Relaxed structures: R-3m KSmS2(0001) on R-3 BaSnF6(11-20)

6 cells of KSmS2(0001) on 3 of BaSnF6(11-20), with [10-10] along [0001]; the film is strained by +2.7% and +2.7% in the plane and −1.6% along its normal. The learned potential PET-MAD placed the film on the substrate, for up to three pairs of terminations. DFT then relaxed up to 6 Å on each side of the interface, with the rest of the substrate held and the rest of the film rigid, and the same atoms of each slab alone.

The interface (15 Ba, 90 F, 18 K, 36 S, 18 Sm and 15 Sn atoms), relaxed in r2SCAN+rVV10:
192
Lattice="3.6585 6.3382 0 -10.9806 6.3382 0 0 0 53.76" pbc="T T F"
F 0.851 2.129 6.696
F -5.25 8.467 6.696
F -0.37 8.467 6.696
F -6.449 3.863 7.004
F -1.569 3.863 7.004
F -7.67 10.201 7.004
F -3.837 4.99 7.683
F 1.042 4.99 7.683
F -5.059 11.329 7.683
Sn -3.077 3.184 8.046
Sn 1.802 3.184 8.046
Sn -4.299 9.522 8.046
Ba -6.084 6.325 8.268
Ba -1.204 6.325 8.268
Ba -7.305 12.664 8.268
F -2.262 1.412 8.484
F -8.363 7.75 8.484
F -3.484 7.75 8.484
F -4.569 2.666 9.255
F 0.311 2.666 9.255
F -5.79 9.004 9.255
F -2.153 4.037 9.606
F -8.254 10.375 9.606
F -3.374 10.375 9.606
F -9.478 5.479 10.366
F -4.598 5.479 10.366
F 0.281 5.479 10.366
F -0.87 0.502 10.787
F -6.971 6.84 10.787
F -2.091 6.84 10.787
F -9.217 8.132 11.437
F -4.337 8.132 11.437
F 0.543 8.132 11.437
Ba -0.621 3.169 11.802
Ba -6.721 9.507 11.802
Ba -1.842 9.507 11.802
Sn -8.54 6.334 11.883
Sn -3.66 6.334 11.883
Sn 1.22 6.334 11.883
F -2.982 4.525 12.283
F 1.898 4.525 12.283
F -4.203 10.863 12.283
F -5.235 5.825 12.954
F -0.356 5.825 12.954
F -6.456 12.163 12.954
F -1.488 0.873 13.37
F -7.589 7.211 13.37
F -2.71 7.211 13.37
F 0.878 2.297 14.026
F -5.223 8.635 14.026
F -0.343 8.635 14.026
F -6.356 3.682 14.441
F -1.476 3.682 14.441
F -7.577 10.02 14.441
F -8.609 4.983 15.112
F -3.729 4.983 15.112
F 1.15 4.983 15.112
Ba 0 0 15.527
Sn -3.05 3.169 15.527
Sn 1.829 3.169 15.527
Ba -6.101 6.338 15.527
Ba -1.221 6.338 15.527
Sn -4.272 9.507 15.527
F -8.472 7.694 15.943
F -3.593 7.694 15.943
F 1.287 7.694 15.943
F 0.255 2.656 16.614
F -5.846 8.994 16.614
F -0.966 8.994 16.614
F -6.979 4.042 17.029
F -2.099 4.042 17.029
F -8.2 10.38 17.029
F -4.613 5.466 17.686
F 0.267 5.466 17.686
F -5.834 11.804 17.686
F -0.866 0.513 18.101
F -6.967 6.851 18.101
F -2.087 6.851 18.101
F -3.119 1.814 18.772
F -9.22 8.152 18.772
F -4.34 8.152 18.772
Ba -5.483 3.176 19.212
Ba -0.611 3.173 19.204
Sn -8.539 6.339 19.176
Sn -3.665 6.342 19.175
Sn 1.22 6.34 19.169
Ba -6.706 9.504 19.195
F -2.98 4.543 19.621
F 1.895 4.54 19.622
F -4.213 10.87 19.627
F -10.105 5.84 20.284
F -5.216 5.825 20.3
F -0.35 5.832 20.27
F -7.597 7.183 20.704
F -2.724 7.212 20.697
F 2.151 7.205 20.694
F 0.929 2.331 21.419
F -5.188 8.586 21.448
F -3.965 2.316 21.467
F -1.538 3.69 21.794
F -7.579 10.044 21.765
F -2.755 10.021 21.822
F -3.836 4.939 22.626
F 1.087 4.962 22.575
F -5.05 11.269 22.625
Ba -1.234 6.349 22.732
Ba -0.012 0.063 22.77
Ba -6.141 6.306 22.862
Sn -9.079 9.513 22.936
Sn -3.021 3.161 23.01
Sn -4.27 9.462 22.968
F -8.375 7.698 23.323
F -2.249 1.369 23.368
F -3.487 7.682 23.421
F 0.381 2.569 24.016
F -5.791 8.836 24.039
F -0.872 8.813 24.062
F -2.007 4.201 24.336
F -8.123 10.535 24.323
F -7.009 4.061 24.422
K -0.165 3.874 26.299
K -2.455 8.409 26.352
K -6.302 10.331 26.392
S 2.281 4.042 28.244
S -8.677 6.132 28.205
S -1.3 6.146 28.184
S -4.965 8.286 28.179
S -1.308 1.954 28.288
S -4.981 4.042 28.259
Sm -3.766 6.146 29.628
Sm -7.45 8.235 29.637
Sm 3.542 6.169 29.658
Sm -0.087 8.276 29.66
Sm -3.763 10.403 29.693
Sm -0.113 4.044 29.812
S -6.202 6.174 31.138
S -2.552 8.256 31.141
S -6.224 10.362 31.137
S -2.564 4.063 31.18
S 1.114 6.169 31.19
S -9.85 8.253 31.179
K -1.329 1.932 33.249
K -4.989 4.044 33.249
K 2.331 4.044 33.249
K -8.649 6.157 33.249
K -1.329 6.157 33.249
K -4.99 8.27 33.249
S -0.108 4.046 35.353
S -3.768 6.158 35.353
S 3.552 6.158 35.353
S -7.428 8.271 35.353
S -0.108 8.271 35.353
S -3.769 10.384 35.353
Sm 1.111 1.932 36.833
Sm -2.549 4.045 36.833
Sm -6.209 6.157 36.833
Sm 1.11 6.157 36.833
Sm -2.55 8.27 36.833
Sm -6.21 10.383 36.833
S -1.329 1.932 38.316
S -4.989 4.045 38.316
S 2.331 4.045 38.316
S -8.649 6.158 38.316
S -1.33 6.158 38.316
S -4.99 8.271 38.316
K -0.109 4.044 40.419
K -3.769 6.157 40.419
K 3.55 6.157 40.419
K -7.43 8.27 40.419
K -0.11 8.27 40.419
K -3.77 10.383 40.419
S 1.099 1.913 42.515
S -2.561 4.025 42.515
S -6.221 6.138 42.515
S 1.124 6.182 42.513
S -2.537 8.295 42.513
S -6.197 10.408 42.513
Sm 2.317 4.026 43.881
Sm -1.343 6.139 43.881
Sm -5.004 8.251 43.881
Sm -1.311 1.962 43.959
Sm -4.972 4.075 43.959
Sm -8.632 6.188 43.959
S -0.098 4.068 45.293
S -3.758 6.181 45.293
S -7.418 8.293 45.293
S 3.534 6.133 45.355
S -0.126 8.246 45.355
S -3.786 10.358 45.355
K 1.094 6.125 47.12
K -2.566 8.238 47.12
K -6.226 10.351 47.12

The strained slab of R-3m KSmS2(0001) alone (18 K, 36 S and 18 Sm atoms), relaxed in r2SCAN+rVV10:
72
Lattice="3.6585 6.3382 0 -10.9806 6.3382 0 0 0 34.56" pbc="T T F"
K -0.169 3.956 6.856
K -2.46 8.265 6.987
K -6.272 10.466 6.987
S 2.277 4.066 8.741
S -1.298 6.129 8.741
S -4.973 8.313 8.692
S -1.305 1.988 8.808
S -4.989 4.035 8.763
S -8.67 6.16 8.763
Sm -3.782 6.144 10.172
Sm 3.542 6.198 10.2
Sm -7.448 8.259 10.172
Sm -0.084 8.291 10.2
Sm -3.76 10.415 10.235
Sm -0.114 4.051 10.364
S -2.573 4.072 11.714
S -6.199 6.19 11.665
S 1.118 6.185 11.719
S -9.847 8.271 11.714
S -2.556 8.258 11.663
S -6.23 10.379 11.663
K -1.329 1.946 13.782
K -4.99 4.058 13.782
K 2.33 4.058 13.782
K -8.65 6.171 13.782
K -1.33 6.171 13.782
K -4.99 8.284 13.782
S -0.108 4.059 15.886
S -3.769 6.172 15.886
S 3.551 6.172 15.886
S -7.429 8.285 15.886
S -0.109 8.285 15.886
S -3.769 10.398 15.886
Sm 1.111 1.946 17.366
Sm -2.55 4.058 17.366
Sm -6.21 6.171 17.366
Sm 1.11 6.171 17.366
Sm -2.551 8.284 17.366
Sm -6.211 10.397 17.366
S -1.33 1.946 18.849
S -4.99 4.059 18.849
S 2.33 4.059 18.849
S -8.65 6.172 18.849
S -1.33 6.172 18.849
S -4.991 8.284 18.849
K -0.11 4.058 20.952
K -3.77 6.171 20.952
K 3.55 6.171 20.952
K -7.43 8.284 20.952
K -0.111 8.284 20.952
K -3.771 10.396 20.952
S 1.098 1.926 23.048
S -2.562 4.039 23.048
S -6.222 6.152 23.048
S 1.123 6.196 23.046
S -2.537 8.309 23.046
S -6.198 10.421 23.046
Sm 2.316 4.04 24.414
Sm -1.344 6.152 24.414
Sm -5.004 8.265 24.414
Sm -1.312 1.976 24.492
Sm -4.972 4.089 24.492
Sm -8.633 6.202 24.492
S -0.099 4.082 25.826
S -3.759 6.194 25.826
S -7.419 8.307 25.826
S 3.534 6.147 25.888
S -0.127 8.259 25.888
S -3.787 10.372 25.888
K 1.093 6.139 27.653
K -2.567 8.252 27.653
K -6.227 10.365 27.653
